Relaxed point defects in Cu2CdSiTe4 (I-42m)

Each is one defect in a periodic cell, named by the atoms that it adds and removes. Nearby atoms may have rearranged, and its site needn't be the most stable one. Unless it was free, the lattice is the bulk crystal's, which may come from another functional.

One Cu vacancy (Cd12Cu23Si12Te48, charge -1), relaxed in r2SCAN:
95
Lattice="-9.2203 -9.2203 -5.928 9.2203 -9.2203 -5.928 6.1469 -6.1469 11.856" pbc="T T T"
Cd -0.055 -18.364 -11.787
Te -1.638 -16.645 -10.199
Te 1.282 -17.001 -7.584
Te -1.294 -13.738 -7.578
Te 4.708 -13.703 -7.515
Cd 2.987 -15.416 -5.986
Cd -3.012 -15.309 -5.978
Si 0.032 -18.446 -5.944
Si -0.054 -12.285 -5.934
Si 6.13 -12.306 -5.917
Cd -3.088 -9.223 -5.925
Cd 3.069 -9.227 -5.916
Te -1.397 -17.028 -4.355
Te 4.698 -17.026 -4.344
Te -4.72 -13.702 -4.339
Te 1.4 -13.685 -4.35
Te 7.545 -13.708 -4.307
Te -7.568 -10.863 -4.328
Te -1.422 -10.858 -4.308
Te 4.742 -10.88 -4.312
Te -4.746 -7.55 -4.341
Te 1.413 -7.538 -4.321
Cu 3.072 -18.466 -2.956
Cu 0.013 -15.36 -2.983
Cu 6.133 -15.399 -2.957
Cu 3.065 -12.296 -2.96
Cu -0.013 -9.182 -2.953
Cu 6.176 -9.164 -3.027
Cu -3.096 -6.115 -2.978
Cu 3.095 -6.134 -2.954
Cu -3.088 -12.27 -2.94
Cu 9.215 -12.274 -2.949
Cu -6.19 -9.168 -2.932
Te 4.466 -20.11 -1.564
Te 1.656 -16.785 -1.601
Te 7.79 -16.813 -1.581
Te -1.671 -13.961 -1.598
Te 4.473 -13.969 -1.592
Te -4.514 -10.607 -1.596
Te 1.654 -10.617 -1.594
Te 7.795 -10.612 -1.599
Te -1.688 -7.783 -1.589
Te 4.504 -7.8 -1.594
Te 1.664 -4.485 -1.581
Si 3.071 -15.387 0.008
Si 9.21 -15.385 -0.009
Cd -0.009 -12.291 0.003
Cd 6.149 -12.294 -0.012
Cd 12.285 -12.291 0.008
Si -3.095 -9.209 0
Si 3.076 -9.203 -0.007
Cd -0.013 -6.137 0.015
Si 3.065 -3.064 0.016
Cd 6.187 -18.518 0.074
Te 1.662 -20.1 1.587
Te -1.664 -16.771 1.613
Te 4.475 -16.809 1.604
Te 10.614 -16.793 1.598
Te 1.658 -13.962 1.599
Te 7.791 -13.982 1.586
Te 10.618 -10.651 1.611
Te -1.681 -10.624 1.593
Te 4.482 -10.627 1.587
Te 1.669 -7.795 1.599
Te 7.774 -20.223 1.663
Cu 9.183 -18.481 2.917
Cu 9.205 -12.323 2.948
Cu -0.001 -9.217 2.942
Cu 6.174 -9.223 2.931
Cu 3.103 -18.497 3.012
Cu 6.145 -15.404 2.964
Cu 12.291 -15.39 2.961
Cu -0.011 -15.343 2.998
Cu -3.094 -12.27 2.976
Cu 3.077 -12.291 2.954
Cu 3.097 -6.138 2.973
Te 1.409 -17.047 4.328
Te 7.559 -17.045 4.346
Te 4.738 -13.714 4.328
Te 10.868 -13.725 4.319
Te 1.415 -10.878 4.317
Te 7.553 -10.894 4.324
Te 4.753 -7.57 4.327
Te 1.403 -4.742 4.332
Te -1.422 -13.679 4.354
Si 6.136 -12.291 5.93
Si 12.277 -12.339 5.939
Si -0.008 -12.248 5.942
Cd 3.061 -9.217 5.924
Cd 9.207 -9.223 5.931
Si 6.143 -6.149 5.935
Te 4.738 -10.862 7.531
Te 4.731 -4.737 7.532
Cu 6.144 -9.202 8.935
Te 4.482 -7.797 10.301
